Relaxed surfaces of YCrO3 (Pnma)

Miller indices refer to the conventional cell with roughly a = 5.5 Å, b = 7.5 Å, c = 5.2 Å. A slab's termination, or an adsorbate's site, needn't be the most stable one. Unless it was free, the lattice is the bulk crystal's, which may come from another functional.

A (100) slab with H added as an adsorbate (8 Cr, 1 H, 24 O and 8 Y atoms, net moment 1 μB), relaxed in r2SCAN+U with the first 12 atoms held:
41
Lattice="5.2462 0 0 0 7.5477 0 0 0 25.794" pbc="T T F"
O 1.773 3.921 6.624
O 1.773 7.404 6.623
Y 2.494 1.888 7.29
O 4.763 5.662 7.25
O 0.356 1.888 7.619
Cr 0.125 3.868 7.565
Cr 0.125 7.457 7.565
Y 2.602 5.663 7.729
O 3.659 0.401 8.61
O 3.659 3.375 8.61
O 0.954 4.166 9.232
O 0.955 7.156 9.231
Y 5.067 1.889 9.878
O 3.157 5.667 10.024
Cr 2.606 3.797 10.238
Cr 2.604 7.533 10.252
O 2.035 1.888 10.366
Y 0.041 5.664 10.686
O 4.189 0.427 11.392
O 4.196 3.376 11.359
O 1.565 4.167 11.917
O 1.562 7.137 11.938
Y 2.675 1.922 12.596
O 4.64 5.673 12.89
Cr 5.232 0.029 13.078
Cr 5.201 3.755 13.056
O 0.572 1.891 13.33
Y 2.442 5.615 13.391
O 3.585 0.487 14.118
O 3.601 3.334 14.063
O 0.969 4.188 14.719
O 1.027 7.13 14.719
Y 5.044 1.993 15.537
O 3.045 5.718 15.59
Cr 2.728 0.031 15.721
Cr 2.586 3.838 15.892
Y 5.131 5.641 16.104
O 2.053 1.87 16.351
O 4.321 0.199 16.722
O 4.337 3.663 16.767
H 2.341 1.886 17.275

A (100) slab with H added as an adsorbate (8 Cr, 1 H, 24 O and 8 Y atoms, net moment 1 μB), relaxed in r2SCAN+U with the first 12 atoms held:
41
Lattice="5.2462 0 0 0 7.5477 0 0 0 25.794" pbc="T T F"
O 1.773 3.921 6.624
O 1.773 7.404 6.623
Y 2.494 1.888 7.29
O 4.763 5.662 7.25
O 0.356 1.888 7.619
Cr 0.125 3.868 7.565
Cr 0.125 7.457 7.565
Y 2.602 5.663 7.729
O 3.659 0.401 8.61
O 3.659 3.375 8.61
O 0.954 4.166 9.232
O 0.955 7.156 9.231
Y 5.068 1.893 9.89
O 3.152 5.662 10.029
Cr 2.603 3.788 10.248
Cr 2.606 7.54 10.245
O 2.034 1.89 10.398
Y 0.036 5.668 10.67
O 4.19 0.419 11.377
O 4.179 3.364 11.399
O 1.549 4.187 11.907
O 1.567 7.142 11.9
Y 2.684 1.897 12.658
O 4.656 5.669 12.88
Cr 5.238 0.023 13.054
Cr 5.232 3.771 13.076
O 0.55 1.901 13.317
Y 2.456 5.666 13.312
O 3.635 0.437 14.081
O 3.582 3.43 14.115
O 1.087 7.052 14.637
O 1.093 4.261 14.668
Y 5.135 1.851 15.598
Cr 2.721 7.467 15.75
Cr 2.665 3.665 15.794
O 2.039 1.935 16.052
Y 0.045 5.674 16.123
O 4.423 0.037 16.682
O 4.33 3.726 16.657
O 2.158 5.655 16.897
H 2.575 5.693 17.764

A (100) slab with H added as an adsorbate (8 Cr, 1 H, 24 O and 8 Y atoms, net moment 1 μB), relaxed in r2SCAN+U with the first 12 atoms held:
41
Lattice="5.2462 0 0 0 7.5477 0 0 0 25.794" pbc="T T F"
O 1.773 3.921 6.624
O 1.773 7.404 6.623
Y 2.494 1.888 7.29
O 4.763 5.662 7.25
O 0.356 1.888 7.619
Cr 0.125 3.868 7.565
Cr 0.125 7.457 7.565
Y 2.602 5.663 7.729
O 3.659 0.401 8.61
O 3.659 3.375 8.61
O 0.954 4.166 9.232
O 0.955 7.156 9.231
Y 5.069 1.886 9.879
O 3.159 5.667 10.019
Cr 2.605 3.797 10.238
Cr 2.603 7.529 10.258
O 2.037 1.886 10.384
Y 0.044 5.665 10.683
O 4.195 3.382 11.34
O 4.184 0.417 11.391
O 1.57 4.178 11.914
O 1.566 7.12 11.956
Y 2.675 1.918 12.621
O 4.636 5.671 12.913
Cr 5.193 3.755 13.014
Cr 5.217 0.022 13.06
O 0.536 1.889 13.247
Y 2.445 5.586 13.437
O 3.598 3.385 14.032
O 3.602 0.454 14.156
O 0.95 4.152 14.702
O 0.967 7.152 14.738
Y 5.107 2.039 15.473
Cr 2.575 0.125 15.698
O 2.945 5.727 15.684
Cr 2.539 3.749 15.962
Y 5.059 5.532 16.007
O 1.968 1.842 16.144
O 4.306 0.242 16.846
O 4.353 3.636 16.77
H 4.12 0.583 17.727

A (100) slab with H added as an adsorbate (8 Cr, 1 H, 24 O and 8 Y atoms, net moment 1 μB), relaxed in r2SCAN+U with the first 12 atoms held:
41
Lattice="5.2462 0 0 0 7.5477 0 0 0 25.794" pbc="T T F"
O 1.773 3.921 6.624
O 1.773 7.404 6.623
Y 2.494 1.888 7.29
O 4.763 5.662 7.25
O 0.356 1.888 7.619
Cr 0.125 3.868 7.565
Cr 0.125 7.457 7.565
Y 2.602 5.663 7.729
O 3.659 0.401 8.61
O 3.659 3.375 8.61
O 0.954 4.166 9.232
O 0.955 7.156 9.231
Y 5.071 1.888 9.878
O 3.156 5.66 10.021
Cr 2.605 7.527 10.245
Cr 2.602 3.794 10.25
O 2.04 1.887 10.382
Y 0.043 5.67 10.681
O 4.197 0.396 11.357
O 4.185 3.362 11.372
O 1.561 4.206 11.931
O 1.577 7.147 11.937
Y 2.678 1.854 12.623
O 4.64 5.657 12.911
Cr 5.195 0.019 13.049
Cr 5.216 3.758 13.024
O 0.536 1.891 13.243
Y 2.446 5.693 13.434
O 3.617 0.429 14.09
O 3.573 3.372 14.081
O 0.994 4.151 14.693
O 0.924 7.14 14.743
Y 5.149 1.892 15.46
Cr 2.688 3.645 15.737
O 2.968 5.621 15.681
Cr 2.505 0.021 15.906
Y 5.089 5.56 15.988
O 2.006 1.915 16.111
O 4.351 3.563 16.69
O 4.33 0.16 16.909
H 4.232 0.465 17.816

A (100) slab (8 Cr, 24 O and 8 Y atoms), relaxed in r2SCAN+U with the first 12 atoms held:
40
Lattice="5.2462 0 0 0 7.5477 0 0 0 25.794" pbc="T T F"
O 1.773 3.921 6.624
O 1.773 7.404 6.623
Y 2.494 1.888 7.29
O 4.763 5.662 7.25
O 0.356 1.888 7.619
Cr 0.125 3.868 7.565
Cr 0.125 7.457 7.565
Y 2.602 5.663 7.729
O 3.659 0.401 8.61
O 3.659 3.375 8.61
O 0.954 4.166 9.232
O 0.955 7.156 9.231
Y 5.068 1.888 9.881
O 3.155 5.662 10.024
Cr 2.604 3.795 10.246
Cr 2.605 7.529 10.246
O 2.04 1.888 10.38
Y 0.04 5.661 10.684
O 4.189 0.408 11.373
O 4.189 3.369 11.372
O 1.566 4.181 11.924
O 1.566 7.143 11.923
Y 2.663 1.888 12.611
O 4.663 5.662 12.915
Cr 5.228 0.021 13.05
Cr 5.228 3.756 13.051
O 0.532 1.889 13.272
Y 2.444 5.662 13.416
O 3.579 0.394 14.065
O 3.578 3.384 14.064
O 1.037 4.176 14.686
O 1.037 7.149 14.687
Y 5.227 1.886 15.567
Cr 2.75 0.093 15.731
Cr 2.75 3.682 15.731
O 2.982 5.662 15.676
O 2.141 1.888 16.046
Y 5.119 5.661 16.008
O 4.398 0.147 16.674
O 4.398 3.629 16.672
